Relaxed structures from a DFT study of the etch step *Ga + *OH + HCl(g) + H2O(g) → *Ga-Cl + H2O(g) + H2O(g) (HCl turning OH into H2O, with H2O as the proton's relay) on GaN(10-10), with one OH on each top Ga and one H on each top N

They can include metastable forms, forms that only their symmetry keeps from distorting, and reference structures, such as a clean host or a free molecule. Many lattices were held, and may come from another functional. Learned potentials proposed many of the starting structures, and made any amorphous part.

A slab (48 Ga, 24 H, 48 N and 12 O atoms), relaxed in r2SCAN+rVV10 with the first 66 atoms held:
132
Lattice="10.8451 0 0 -4.9375 9.0948 0 0 0 30" pbc="T T F"
H 3.904 1.335 6
H 6.695 2.85 6.001
H -1.358 4.366 6.001
H 1.434 5.881 6
H 4.227 7.397 6
H -3.826 8.913 6
O 1.875 0.175 6.474
O 4.667 1.692 6.474
O 7.458 3.207 6.474
O -0.595 4.723 6.474
O 2.197 6.238 6.474
O 4.99 7.754 6.474
H 8.355 1.286 7.27
H 0.302 2.801 7.27
H 3.094 4.317 7.27
H 5.886 5.833 7.27
H -2.167 7.349 7.27
H 0.626 8.865 7.27
Ga 1.416 0.73 8.147
Ga 4.208 2.245 8.147
Ga 7 3.761 8.147
Ga -1.053 5.277 8.147
Ga 1.739 6.793 8.147
Ga 4.531 8.308 8.147
N 8.535 0.926 8.213
N 0.482 2.442 8.213
N 3.275 3.957 8.213
N 6.067 5.473 8.213
N -1.986 6.989 8.213
N 0.806 8.505 8.213
Ga 6.812 0.773 9.089
N 3.098 0.956 9.089
Ga -1.241 2.288 9.089
N 5.89 2.471 9.089
Ga 1.551 3.804 9.089
N -2.163 3.987 9.089
Ga 4.343 5.32 9.089
N 0.629 5.503 9.089
Ga -3.71 6.836 9.089
N 3.421 7.019 9.089
Ga -0.918 8.352 9.089
N -4.632 8.535 9.089
Ga 0.002 0.001 10.917
N 7.124 0.199 10.915
Ga 2.794 1.516 10.917
N -0.929 1.715 10.915
Ga 5.586 3.032 10.918
N 1.863 3.231 10.915
Ga -2.467 4.548 10.918
N 4.656 4.747 10.915
Ga 0.325 6.064 10.917
N -3.397 6.262 10.915
Ga 3.117 7.58 10.917
N -0.605 7.778 10.915
Ga 5.424 0.001 11.837
N 1.702 0.199 11.839
Ga 8.216 1.518 11.838
N 4.494 1.715 11.839
Ga 0.163 3.033 11.837
N 7.285 3.231 11.841
Ga 2.955 4.549 11.837
N -0.767 4.746 11.839
Ga 5.747 6.064 11.838
N 2.025 6.262 11.839
Ga -2.306 7.58 11.837
N 4.817 7.778 11.839
Ga 1.397 0.758 13.674
N 8.52 0.955 13.671
Ga 4.188 2.275 13.674
N 0.466 2.471 13.67
Ga 6.981 3.788 13.676
N 3.259 3.988 13.671
Ga -1.072 5.306 13.675
N 6.051 5.503 13.671
Ga 1.72 6.822 13.674
N -2.002 7.019 13.671
Ga 4.512 8.336 13.676
N 0.79 8.535 13.671
Ga 6.821 0.757 14.595
N 3.097 0.956 14.599
Ga -1.234 2.274 14.594
N 5.888 2.471 14.601
Ga 1.559 3.788 14.594
N -2.164 3.987 14.6
Ga 4.352 5.304 14.595
N 0.629 5.503 14.599
Ga -3.702 6.821 14.595
N 3.42 7.018 14.6
Ga -0.91 8.337 14.595
N -4.632 8.535 14.6
Ga -0.005 0.015 16.427
N 7.126 0.198 16.425
Ga 2.786 1.531 16.427
N -0.928 1.714 16.424
Ga 5.578 3.046 16.429
N 1.863 3.229 16.424
Ga -2.476 4.562 16.428
N 4.657 4.745 16.424
Ga 0.316 6.078 16.426
N -3.398 6.262 16.424
Ga 3.109 7.593 16.428
N -0.606 7.777 16.424
N 1.719 0.17 17.308
N 4.511 1.683 17.307
N 7.302 3.202 17.308
N -0.751 4.717 17.307
N 2.042 6.23 17.306
N 4.834 7.75 17.308
Ga 8.23 1.488 17.369
Ga 0.176 3.003 17.369
Ga 2.971 4.514 17.367
Ga 5.761 6.035 17.369
Ga -2.293 7.55 17.37
Ga 0.502 9.063 17.368
H 1.512 0.524 18.25
H 4.303 2.035 18.249
H -0.957 5.071 18.249
H 1.835 6.582 18.248
H 4.627 8.103 18.249
H 7.095 3.555 18.25
O 8.456 0.793 19.045
O 0.403 2.309 19.045
O 3.192 3.818 19.043
O 5.986 5.339 19.044
O -2.066 6.854 19.045
O 0.721 8.365 19.043
H 9.174 1.242 19.514
H 1.124 2.758 19.511
H 3.907 4.268 19.516
H 6.703 5.788 19.514
H -1.346 7.303 19.511
H 1.435 8.814 19.518

A slab (1 Cl, 48 Ga, 27 H, 48 N and 13 O atoms), relaxed in r2SCAN+rVV10 with the first 66 atoms held:
137
Lattice="10.8451 0 0 -4.9375 9.0948 0 0 0 30" pbc="T T F"
H 3.904 1.335 6
H 6.695 2.85 6.001
H -1.358 4.366 6.001
H 1.434 5.881 6
H 4.227 7.397 6
H -3.826 8.913 6
O 1.875 0.175 6.474
O 4.667 1.692 6.474
O 7.458 3.207 6.474
O -0.595 4.723 6.474
O 2.197 6.238 6.474
O 4.99 7.754 6.474
H 8.355 1.286 7.27
H 0.302 2.801 7.27
H 3.094 4.317 7.27
H 5.886 5.833 7.27
H -2.167 7.349 7.27
H 0.626 8.865 7.27
Ga 1.416 0.73 8.147
Ga 4.208 2.245 8.147
Ga 7 3.761 8.147
Ga -1.053 5.277 8.147
Ga 1.739 6.793 8.147
Ga 4.531 8.308 8.147
N 8.535 0.926 8.213
N 0.482 2.442 8.213
N 3.275 3.957 8.213
N 6.067 5.473 8.213
N -1.986 6.989 8.213
N 0.806 8.505 8.213
Ga 6.812 0.773 9.089
N 3.098 0.956 9.089
Ga -1.241 2.288 9.089
N 5.89 2.471 9.089
Ga 1.551 3.804 9.089
N -2.163 3.987 9.089
Ga 4.343 5.32 9.089
N 0.629 5.503 9.089
Ga -3.71 6.836 9.089
N 3.421 7.019 9.089
Ga -0.918 8.352 9.089
N -4.632 8.535 9.089
Ga 0.002 0.001 10.917
N 7.124 0.199 10.915
Ga 2.794 1.516 10.917
N -0.929 1.715 10.915
Ga 5.586 3.032 10.918
N 1.863 3.231 10.915
Ga -2.467 4.548 10.918
N 4.656 4.747 10.915
Ga 0.325 6.064 10.917
N -3.397 6.262 10.915
Ga 3.117 7.58 10.917
N -0.605 7.778 10.915
Ga 5.424 0.001 11.837
N 1.702 0.199 11.839
Ga 8.216 1.518 11.838
N 4.494 1.715 11.839
Ga 0.163 3.033 11.837
N 7.285 3.231 11.841
Ga 2.955 4.549 11.837
N -0.767 4.746 11.839
Ga 5.747 6.064 11.838
N 2.025 6.262 11.839
Ga -2.306 7.58 11.837
N 4.817 7.778 11.839
Ga 1.396 0.76 13.678
N 8.528 0.96 13.672
Ga 4.188 2.278 13.674
N 0.459 2.471 13.675
Ga 6.983 3.792 13.678
N 3.26 3.989 13.662
Ga -1.074 5.303 13.677
N 6.06 5.511 13.678
Ga 1.72 6.825 13.67
N -2.007 7.017 13.676
Ga 4.517 8.337 13.679
N 0.789 8.537 13.666
Ga 6.824 0.764 14.58
N 3.096 0.958 14.603
Ga 9.609 2.274 14.616
N 5.89 2.473 14.593
Ga 1.56 3.792 14.585
N -2.166 3.991 14.615
Ga 4.35 5.31 14.585
N 0.628 5.506 14.593
Ga -3.701 6.827 14.614
N 3.416 7.021 14.591
Ga -0.911 8.341 14.581
N -4.629 8.54 14.613
N 7.126 0.207 16.401
Ga 2.78 1.542 16.432
Ga 5.583 3.054 16.42
N 1.869 3.237 16.403
Ga -2.474 4.557 16.448
N 4.661 4.744 16.397
Ga 0.321 6.077 16.418
Ga 3.104 7.6 16.422
N -0.605 7.781 16.413
Ga 10.834 0.01 16.45
N 9.912 1.711 16.461
N -3.384 6.268 16.479
N 1.719 0.182 17.33
N 4.511 1.693 17.298
N 7.297 3.204 17.317
N -0.744 4.72 17.303
N 2.043 6.228 17.295
Ga -2.289 7.594 17.341
N 4.819 7.738 17.275
Ga 0.511 9.092 17.318
Ga 8.222 1.482 17.404
Ga 0.2 3.005 17.376
Ga 2.983 4.514 17.355
Ga 5.736 6.032 17.383
H 4.311 2.043 18.244
H 1.858 6.565 18.246
H 1.485 0.496 18.285
H 7.091 3.54 18.266
H -0.895 5.024 18.267
H 4.715 8.025 18.261
O 3.229 3.822 19.024
O 5.878 5.249 19.025
O 0.683 8.37 19.007
O 8.138 0.776 19.075
O 0.52 2.421 19.055
O -1.562 7.121 19.061
H -0.684 7.598 19.228
H 1.299 2.854 19.438
H 4.008 4.246 19.42
H 1.423 8.781 19.486
H 8.957 0.759 19.593
H 5.921 5.955 19.695
H -2.051 6.99 19.981
Cl 5.89 8.226 20.18
H -3.523 7.28 21.105
O -2.68 6.761 21.262
H -2.24 7.181 22.009

A slab (1 Cl, 48 Ga, 27 H, 48 N and 13 O atoms), relaxed in r2SCAN+rVV10 with the first 66 atoms held:
137
Lattice="10.8451 0 0 -4.9375 9.0948 0 0 0 30" pbc="T T F"
H 3.904 1.335 6
H 6.695 2.85 6.001
H -1.358 4.366 6.001
H 1.434 5.881 6
H 4.227 7.397 6
H -3.826 8.913 6
O 1.875 0.175 6.474
O 4.667 1.692 6.474
O 7.458 3.207 6.474
O -0.595 4.723 6.474
O 2.197 6.238 6.474
O 4.99 7.754 6.474
H 8.355 1.286 7.27
H 0.302 2.801 7.27
H 3.094 4.317 7.27
H 5.886 5.833 7.27
H -2.167 7.349 7.27
H 0.626 8.865 7.27
Ga 1.416 0.73 8.147
Ga 4.208 2.245 8.147
Ga 7 3.761 8.147
Ga -1.053 5.277 8.147
Ga 1.739 6.793 8.147
Ga 4.531 8.308 8.147
N 8.535 0.926 8.213
N 0.482 2.442 8.213
N 3.275 3.957 8.213
N 6.067 5.473 8.213
N -1.986 6.989 8.213
N 0.806 8.505 8.213
Ga 6.812 0.773 9.089
N 3.098 0.956 9.089
Ga -1.241 2.288 9.089
N 5.89 2.471 9.089
Ga 1.551 3.804 9.089
N -2.163 3.987 9.089
Ga 4.343 5.32 9.089
N 0.629 5.503 9.089
Ga -3.71 6.836 9.089
N 3.421 7.019 9.089
Ga -0.918 8.352 9.089
N -4.632 8.535 9.089
Ga 0.002 0.001 10.917
N 7.124 0.199 10.915
Ga 2.794 1.516 10.917
N -0.929 1.715 10.915
Ga 5.586 3.032 10.918
N 1.863 3.231 10.915
Ga -2.467 4.548 10.918
N 4.656 4.747 10.915
Ga 0.325 6.064 10.917
N -3.397 6.262 10.915
Ga 3.117 7.58 10.917
N -0.605 7.778 10.915
Ga 5.424 0.001 11.837
N 1.702 0.199 11.839
Ga 8.216 1.518 11.838
N 4.494 1.715 11.839
Ga 0.163 3.033 11.837
N 7.285 3.231 11.841
Ga 2.955 4.549 11.837
N -0.767 4.746 11.839
Ga 5.747 6.064 11.838
N 2.025 6.262 11.839
Ga -2.306 7.58 11.837
N 4.817 7.778 11.839
Ga 1.401 0.758 13.674
N 8.521 0.958 13.668
Ga 4.192 2.274 13.672
N 0.467 2.472 13.669
Ga 6.985 3.789 13.679
N 3.258 3.986 13.667
Ga -1.07 5.307 13.68
N 6.055 5.503 13.67
Ga 1.722 6.823 13.675
N -2 7.021 13.682
Ga 4.512 8.338 13.671
N 0.788 8.532 13.678
Ga 6.823 0.757 14.594
N 3.105 0.948 14.593
Ga -1.235 2.279 14.591
N 5.893 2.469 14.595
Ga 1.556 3.795 14.59
N -2.164 3.995 14.613
Ga 4.35 5.305 14.587
N 0.627 5.511 14.604
Ga 7.141 6.818 14.597
N 3.424 7.021 14.594
Ga -0.902 8.329 14.616
N -4.631 8.532 14.593
Ga 10.828 0.023 16.412
N 7.128 0.198 16.419
Ga 2.795 1.546 16.41
N -0.934 1.718 16.415
Ga 5.58 3.044 16.422
N 1.862 3.229 16.411
N 4.661 4.739 16.403
Ga 0.338 6.06 16.45
N -3.4 6.261 16.446
Ga 3.116 7.595 16.425
Ga -2.469 4.561 16.451
N -0.604 7.765 16.483
N 1.707 0.2 17.271
N 4.512 1.683 17.296
N 7.299 3.201 17.315
N -0.746 4.711 17.314
N 2.076 6.221 17.282
Ga -2.327 7.59 17.345
N 4.842 7.754 17.304
Ga 8.232 1.489 17.362
Ga 0.184 2.996 17.363
Ga 2.979 4.5 17.364
Ga 5.739 6.026 17.368
Ga 0.518 9.079 17.398
H 1.508 0.542 18.22
H 4.293 2.055 18.23
H 4.632 8.111 18.244
H 7.083 3.535 18.261
H -0.797 5.03 18.29
H 1.885 6.475 18.256
O 8.477 0.792 19.036
O 0.381 2.27 19.026
O 3.249 3.737 18.998
O 5.831 5.267 19.033
O 0.894 8.545 19.103
H 1.717 8.964 19.408
H 9.192 1.252 19.5
H 1.037 2.759 19.542
H 3.946 4.219 19.467
Cl -2.373 7.178 19.53
H 6.395 5.784 19.622
O 0.622 5.885 19.726
H 0.554 6.861 19.757
H 0.176 5.547 20.52
H -1.845 5.506 21.143
O -1.236 4.897 21.583
H -1.31 5.1 22.52

A slab (1 Cl, 48 Ga, 27 H, 48 N and 13 O atoms), relaxed in r2SCAN+rVV10 with the first 66 atoms held:
137
Lattice="10.8451 0 0 -4.9375 9.0948 0 0 0 30" pbc="T T F"
H 3.904 1.335 6
H 6.695 2.85 6.001
H -1.358 4.366 6.001
H 1.434 5.881 6
H 4.227 7.397 6
H -3.826 8.913 6
O 1.875 0.175 6.474
O 4.667 1.692 6.474
O 7.458 3.207 6.474
O -0.595 4.723 6.474
O 2.197 6.238 6.474
O 4.99 7.754 6.474
H 8.355 1.286 7.27
H 0.302 2.801 7.27
H 3.094 4.317 7.27
H 5.886 5.833 7.27
H -2.167 7.349 7.27
H 0.626 8.865 7.27
Ga 1.416 0.73 8.147
Ga 4.208 2.245 8.147
Ga 7 3.761 8.147
Ga -1.053 5.277 8.147
Ga 1.739 6.793 8.147
Ga 4.531 8.308 8.147
N 8.535 0.926 8.213
N 0.482 2.442 8.213
N 3.275 3.957 8.213
N 6.067 5.473 8.213
N -1.986 6.989 8.213
N 0.806 8.505 8.213
Ga 6.812 0.773 9.089
N 3.098 0.956 9.089
Ga -1.241 2.288 9.089
N 5.89 2.471 9.089
Ga 1.551 3.804 9.089
N -2.163 3.987 9.089
Ga 4.343 5.32 9.089
N 0.629 5.503 9.089
Ga -3.71 6.836 9.089
N 3.421 7.019 9.089
Ga -0.918 8.352 9.089
N -4.632 8.535 9.089
Ga 0.002 0.001 10.917
N 7.124 0.199 10.915
Ga 2.794 1.516 10.917
N -0.929 1.715 10.915
Ga 5.586 3.032 10.918
N 1.863 3.231 10.915
Ga -2.467 4.548 10.918
N 4.656 4.747 10.915
Ga 0.325 6.064 10.917
N -3.397 6.262 10.915
Ga 3.117 7.58 10.917
N -0.605 7.778 10.915
Ga 5.424 0.001 11.837
N 1.702 0.199 11.839
Ga 8.216 1.518 11.838
N 4.494 1.715 11.839
Ga 0.163 3.033 11.837
N 7.285 3.231 11.841
Ga 2.955 4.549 11.837
N -0.767 4.746 11.839
Ga 5.747 6.064 11.838
N 2.025 6.262 11.839
Ga -2.306 7.58 11.837
N 4.817 7.778 11.839
Ga 1.396 0.757 13.679
N 8.526 0.958 13.671
Ga 4.189 2.276 13.673
N 0.464 2.47 13.672
Ga 6.983 3.791 13.676
N 3.26 3.988 13.666
Ga -1.071 5.306 13.675
N 6.058 5.509 13.678
Ga 1.724 6.825 13.672
N -2.007 7.018 13.677
Ga 4.518 8.337 13.68
N 0.793 8.537 13.665
Ga 6.825 0.758 14.588
N 3.097 0.958 14.601
Ga -1.232 2.273 14.605
N 5.891 2.47 14.594
Ga 1.561 3.788 14.59
N -2.163 3.99 14.604
Ga 4.35 5.308 14.589
N 0.633 5.504 14.59
Ga -3.702 6.825 14.615
N 3.422 7.022 14.601
Ga -0.908 8.343 14.582
N -4.631 8.537 14.618
N 7.133 0.198 16.413
Ga 2.785 1.532 16.432
N -0.928 1.71 16.443
Ga 5.578 3.052 16.419
N 1.862 3.226 16.414
Ga -2.472 4.562 16.431
N 4.653 4.745 16.408
Ga 0.326 6.084 16.413
Ga 3.117 7.594 16.434
N -0.593 7.785 16.403
Ga -0.002 0.012 16.456
N -3.394 6.265 16.473
N 1.729 0.168 17.327
N 4.515 1.688 17.301
N 7.302 3.204 17.298
N -0.746 4.727 17.287
N 2.046 6.228 17.301
N 4.835 7.742 17.326
Ga 0.511 9.076 17.344
Ga 8.224 1.491 17.374
Ga 0.182 3.013 17.37
Ga 2.972 4.508 17.363
Ga 5.743 6.02 17.391
Ga -2.263 7.564 17.363
H 4.311 2.037 18.245
H 7.075 3.547 18.239
H -0.915 5.069 18.238
H 1.843 6.57 18.247
H 1.523 0.485 18.283
H 4.653 8.076 18.281
O 3.18 3.806 19.035
O 5.813 5.155 19.001
O -1.713 6.992 19.042
O 0.711 8.369 19.026
O 8.284 0.78 19.053
O 0.385 2.42 19.072
H -0.893 7.471 19.29
H 3.96 4.219 19.441
H 1.169 2.805 19.492
H 1.439 8.806 19.494
H 8.998 1.135 19.599
H 6.32 5.549 19.726
H -2.521 6.53 20.228
Cl -4.688 8.675 20.505
H -4.034 7.523 20.848
O -3.229 6.257 20.917
H -2.795 6.083 21.758

A slab (1 Cl, 48 Ga, 27 H, 48 N and 13 O atoms), relaxed in r2SCAN+rVV10 with the first 66 atoms held:
137
Lattice="10.8451 0 0 -4.9375 9.0948 0 0 0 30" pbc="T T F"
H 3.904 1.335 6
H 6.695 2.85 6.001
H -1.358 4.366 6.001
H 1.434 5.881 6
H 4.227 7.397 6
H -3.826 8.913 6
O 1.875 0.175 6.474
O 4.667 1.692 6.474
O 7.458 3.207 6.474
O -0.595 4.723 6.474
O 2.197 6.238 6.474
O 4.99 7.754 6.474
H 8.355 1.286 7.27
H 0.302 2.801 7.27
H 3.094 4.317 7.27
H 5.886 5.833 7.27
H -2.167 7.349 7.27
H 0.626 8.865 7.27
Ga 1.416 0.73 8.147
Ga 4.208 2.245 8.147
Ga 7 3.761 8.147
Ga -1.053 5.277 8.147
Ga 1.739 6.793 8.147
Ga 4.531 8.308 8.147
N 8.535 0.926 8.213
N 0.482 2.442 8.213
N 3.275 3.957 8.213
N 6.067 5.473 8.213
N -1.986 6.989 8.213
N 0.806 8.505 8.213
Ga 6.812 0.773 9.089
N 3.098 0.956 9.089
Ga -1.241 2.288 9.089
N 5.89 2.471 9.089
Ga 1.551 3.804 9.089
N -2.163 3.987 9.089
Ga 4.343 5.32 9.089
N 0.629 5.503 9.089
Ga -3.71 6.836 9.089
N 3.421 7.019 9.089
Ga -0.918 8.352 9.089
N -4.632 8.535 9.089
Ga 0.002 0.001 10.917
N 7.124 0.199 10.915
Ga 2.794 1.516 10.917
N -0.929 1.715 10.915
Ga 5.586 3.032 10.918
N 1.863 3.231 10.915
Ga -2.467 4.548 10.918
N 4.656 4.747 10.915
Ga 0.325 6.064 10.917
N -3.397 6.262 10.915
Ga 3.117 7.58 10.917
N -0.605 7.778 10.915
Ga 5.424 0.001 11.837
N 1.702 0.199 11.839
Ga 8.216 1.518 11.838
N 4.494 1.715 11.839
Ga 0.163 3.033 11.837
N 7.285 3.231 11.841
Ga 2.955 4.549 11.837
N -0.767 4.746 11.839
Ga 5.747 6.064 11.838
N 2.025 6.262 11.839
Ga -2.306 7.58 11.837
N 4.817 7.778 11.839
Ga 1.398 0.76 13.677
N 8.52 0.956 13.671
Ga 4.187 2.276 13.675
N 0.465 2.472 13.672
Ga 6.98 3.79 13.676
N 3.262 3.991 13.674
Ga -1.069 5.306 13.673
N 6.048 5.503 13.674
Ga 1.723 6.825 13.675
N -1.999 7.021 13.667
Ga 4.512 8.336 13.677
N 0.791 8.536 13.669
Ga 6.818 0.76 14.592
N 3.098 0.957 14.603
Ga -1.234 2.271 14.599
N 5.885 2.476 14.604
Ga 1.558 3.791 14.591
N -2.161 3.986 14.594
Ga 4.351 5.304 14.608
N 0.63 5.506 14.598
Ga -3.701 6.827 14.583
N 3.423 7.019 14.608
Ga -0.908 8.338 14.593
N -4.634 8.538 14.604
Ga -0.005 0.016 16.437
N 7.12 0.203 16.414
Ga 2.784 1.533 16.432
N 9.912 1.711 16.437
Ga 5.577 3.045 16.435
N 1.864 3.231 16.413
Ga -2.469 4.564 16.418
Ga 0.316 6.082 16.425
N -3.387 6.266 16.403
Ga 3.108 7.604 16.436
N -0.606 7.78 16.422
N 4.654 4.748 16.456
N 1.719 0.171 17.315
N 4.508 1.687 17.316
N 7.304 3.21 17.298
N -0.749 4.717 17.299
Ga 5.782 6.045 17.349
N 2.037 6.244 17.311
N 4.835 7.744 17.318
Ga 8.221 1.491 17.371
Ga 0.181 3.004 17.374
Ga 2.944 4.523 17.379
Ga -2.291 7.557 17.355
Ga 0.506 9.062 17.372
H 7.12 3.556 18.246
H -0.954 5.069 18.242
H 1.821 6.603 18.25
H 1.503 0.518 18.259
H 4.313 2.026 18.265
H 4.658 8.082 18.272
O 8.259 0.774 19.043
O 0.457 2.332 19.042
O 6.261 5.446 19.037
O -2.093 6.791 19.011
O 0.728 8.368 19.044
O 3.081 3.808 19.055
H 7.078 5.919 19.305
H 1.226 2.778 19.434
H 1.484 8.804 19.47
H 9.012 1.03 19.592
H -1.473 7.272 19.574
H 3.388 4.45 19.714
H 5.19 5.596 20.139
O 4.407 5.854 20.737
H 5.033 7.369 20.848
Cl 5.734 8.51 20.777
H 4.56 5.439 21.592

A slab (1 Cl, 48 Ga, 27 H, 48 N and 13 O atoms), relaxed in r2SCAN+rVV10 with the first 66 atoms held:
137
Lattice="10.8451 0 0 -4.9375 9.0948 0 0 0 30" pbc="T T F"
H 3.904 1.335 6
H 6.695 2.85 6.001
H -1.358 4.366 6.001
H 1.434 5.881 6
H 4.227 7.397 6
H -3.826 8.913 6
O 1.875 0.175 6.474
O 4.667 1.692 6.474
O 7.458 3.207 6.474
O -0.595 4.723 6.474
O 2.197 6.238 6.474
O 4.99 7.754 6.474
H 8.355 1.286 7.27
H 0.302 2.801 7.27
H 3.094 4.317 7.27
H 5.886 5.833 7.27
H -2.167 7.349 7.27
H 0.626 8.865 7.27
Ga 1.416 0.73 8.147
Ga 4.208 2.245 8.147
Ga 7 3.761 8.147
Ga -1.053 5.277 8.147
Ga 1.739 6.793 8.147
Ga 4.531 8.308 8.147
N 8.535 0.926 8.213
N 0.482 2.442 8.213
N 3.275 3.957 8.213
N 6.067 5.473 8.213
N -1.986 6.989 8.213
N 0.806 8.505 8.213
Ga 6.812 0.773 9.089
N 3.098 0.956 9.089
Ga -1.241 2.288 9.089
N 5.89 2.471 9.089
Ga 1.551 3.804 9.089
N -2.163 3.987 9.089
Ga 4.343 5.32 9.089
N 0.629 5.503 9.089
Ga -3.71 6.836 9.089
N 3.421 7.019 9.089
Ga -0.918 8.352 9.089
N -4.632 8.535 9.089
Ga 0.002 0.001 10.917
N 7.124 0.199 10.915
Ga 2.794 1.516 10.917
N -0.929 1.715 10.915
Ga 5.586 3.032 10.918
N 1.863 3.231 10.915
Ga -2.467 4.548 10.918
N 4.656 4.747 10.915
Ga 0.325 6.064 10.917
N -3.397 6.262 10.915
Ga 3.117 7.58 10.917
N -0.605 7.778 10.915
Ga 5.424 0.001 11.837
N 1.702 0.199 11.839
Ga 8.216 1.518 11.838
N 4.494 1.715 11.839
Ga 0.163 3.033 11.837
N 7.285 3.231 11.841
Ga 2.955 4.549 11.837
N -0.767 4.746 11.839
Ga 5.747 6.064 11.838
N 2.025 6.262 11.839
Ga -2.306 7.58 11.837
N 4.817 7.778 11.839
Ga 1.4 0.761 13.675
N 8.519 0.956 13.669
Ga 4.188 2.275 13.677
N 0.466 2.472 13.671
Ga 6.979 3.79 13.677
N 3.261 3.989 13.672
Ga -1.071 5.305 13.674
N 6.047 5.503 13.674
Ga 1.722 6.824 13.674
N -1.998 7.021 13.669
Ga 4.512 8.336 13.676
N 0.79 8.536 13.671
Ga 6.818 0.762 14.592
N 3.099 0.956 14.606
Ga -1.234 2.273 14.595
N 5.886 2.476 14.608
Ga 1.56 3.789 14.593
N -2.164 3.986 14.597
Ga 4.349 5.301 14.606
N 0.629 5.505 14.597
Ga -3.7 6.825 14.583
N 3.422 7.017 14.603
Ga -0.908 8.337 14.6
N -4.631 8.538 14.597
Ga -0.003 0.02 16.426
N 7.121 0.205 16.413
Ga 2.785 1.53 16.437
N 9.913 1.714 16.428
Ga 5.578 3.042 16.442
N 1.866 3.23 16.415
Ga -2.47 4.561 16.423
Ga 0.314 6.078 16.423
N -3.389 6.263 16.405
Ga 3.105 7.604 16.427
N -0.606 7.778 16.434
N 4.65 4.743 16.452
N 1.717 0.169 17.317
N 4.509 1.683 17.324
N 7.306 3.205 17.315
N -0.749 4.717 17.3
Ga 5.776 6.048 17.34
N 2.039 6.241 17.31
N 4.834 7.75 17.298
Ga 8.228 1.483 17.373
Ga 0.181 3.004 17.371
Ga 2.947 4.517 17.386
Ga -2.298 7.553 17.367
Ga 0.508 9.062 17.376
H -0.954 5.067 18.243
H 1.797 6.618 18.236
H 4.665 8.112 18.245
H 1.491 0.515 18.259
H 4.309 2.028 18.271
H 7.118 3.55 18.263
O 8.359 0.727 19.031
O 0.422 2.319 19.036
O -2.126 6.757 19.009
O 0.811 8.367 19.039
O 3.067 3.772 19.05
O 6.13 5.471 19.053
H 6.943 5.916 19.364
H 1.178 2.757 19.458
H 1.532 8.862 19.46
H 9.094 1.06 19.567
H -1.589 7.257 19.636
H 3.389 4.363 19.746
H 4.884 5.924 19.973
H 3.54 6.768 20.055
O 4.148 6.237 20.584
Cl 5.997 8.594 20.833
H 5.175 7.554 20.946

A slab (1 Cl, 48 Ga, 23 H, 48 N and 11 O atoms), relaxed in r2SCAN+rVV10 with the first 66 atoms held:
131
Lattice="10.8451 0 0 -4.9375 9.0948 0 0 0 30" pbc="T T F"
H 3.904 1.335 6
H 6.695 2.85 6.001
H -1.358 4.366 6.001
H 1.434 5.881 6
H 4.227 7.397 6
H -3.826 8.913 6
O 1.875 0.175 6.474
O 4.667 1.692 6.474
O 7.458 3.207 6.474
O -0.595 4.723 6.474
O 2.197 6.238 6.474
O 4.99 7.754 6.474
H 8.355 1.286 7.27
H 0.302 2.801 7.27
H 3.094 4.317 7.27
H 5.886 5.833 7.27
H -2.167 7.349 7.27
H 0.626 8.865 7.27
Ga 1.416 0.73 8.147
Ga 4.208 2.245 8.147
Ga 7 3.761 8.147
Ga -1.053 5.277 8.147
Ga 1.739 6.793 8.147
Ga 4.531 8.308 8.147
N 8.535 0.926 8.213
N 0.482 2.442 8.213
N 3.275 3.957 8.213
N 6.067 5.473 8.213
N -1.986 6.989 8.213
N 0.806 8.505 8.213
Ga 6.812 0.773 9.089
N 3.098 0.956 9.089
Ga -1.241 2.288 9.089
N 5.89 2.471 9.089
Ga 1.551 3.804 9.089
N -2.163 3.987 9.089
Ga 4.343 5.32 9.089
N 0.629 5.503 9.089
Ga -3.71 6.836 9.089
N 3.421 7.019 9.089
Ga -0.918 8.352 9.089
N -4.632 8.535 9.089
Ga 0.002 0.001 10.917
N 7.124 0.199 10.915
Ga 2.794 1.516 10.917
N -0.929 1.715 10.915
Ga 5.586 3.032 10.918
N 1.863 3.231 10.915
Ga -2.467 4.548 10.918
N 4.656 4.747 10.915
Ga 0.325 6.064 10.917
N -3.397 6.262 10.915
Ga 3.117 7.58 10.917
N -0.605 7.778 10.915
Ga 5.424 0.001 11.837
N 1.702 0.199 11.839
Ga 8.216 1.518 11.838
N 4.494 1.715 11.839
Ga 0.163 3.033 11.837
N 7.285 3.231 11.841
Ga 2.955 4.549 11.837
N -0.767 4.746 11.839
Ga 5.747 6.064 11.838
N 2.025 6.262 11.839
Ga -2.306 7.58 11.837
N 4.817 7.778 11.839
Ga 1.401 0.758 13.676
N 8.524 0.957 13.666
Ga 4.19 2.274 13.674
N 0.47 2.472 13.669
Ga 6.982 3.79 13.677
N 3.259 3.986 13.667
Ga -1.07 5.307 13.677
N 6.053 5.504 13.672
Ga 1.721 6.823 13.675
N -2 7.021 13.679
Ga 4.512 8.336 13.674
N 0.789 8.534 13.674
Ga 6.824 0.76 14.59
N 3.102 0.952 14.601
Ga -1.231 2.276 14.59
N 5.89 2.472 14.598
Ga 1.56 3.79 14.592
N -2.163 3.991 14.606
Ga 4.35 5.303 14.591
N 0.628 5.506 14.606
Ga -3.703 6.82 14.597
N 3.422 7.017 14.597
Ga -0.903 8.333 14.611
N -4.631 8.533 14.597
Ga 10.834 0.016 16.421
N 7.136 0.205 16.408
Ga 2.796 1.536 16.426
N -0.923 1.717 16.414
Ga 5.578 3.042 16.428
N 1.87 3.23 16.417
Ga -2.472 4.559 16.436
N 4.655 4.739 16.413
Ga 0.327 6.073 16.44
N -3.399 6.259 16.439
Ga 3.109 7.596 16.425
N -0.602 7.774 16.461
N 1.714 0.18 17.296
N 4.516 1.678 17.314
N 7.303 3.201 17.31
N -0.743 4.708 17.312
N 2.05 6.231 17.309
N 4.837 7.748 17.305
Ga 8.238 1.489 17.36
Ga 0.191 2.992 17.361
Ga 2.974 4.514 17.371
Ga 5.746 6.025 17.373
Ga -2.306 7.57 17.36
Ga 0.529 9.068 17.401
H 1.511 0.526 18.242
H 1.851 6.607 18.247
H 4.627 8.106 18.245
H 4.304 2.04 18.252
H 7.09 3.54 18.256
H -0.912 5.016 18.274
O 8.51 0.806 19.033
O 0.403 2.294 19.035
O 3.174 3.792 19.034
O 5.836 5.26 19.033
O 0.979 8.422 19.035
H 1.747 8.9 19.387
H 9.238 1.26 19.484
H 1.125 2.732 19.509
H 3.901 4.234 19.499
Cl -2.127 6.952 19.46
H 6.444 5.725 19.621
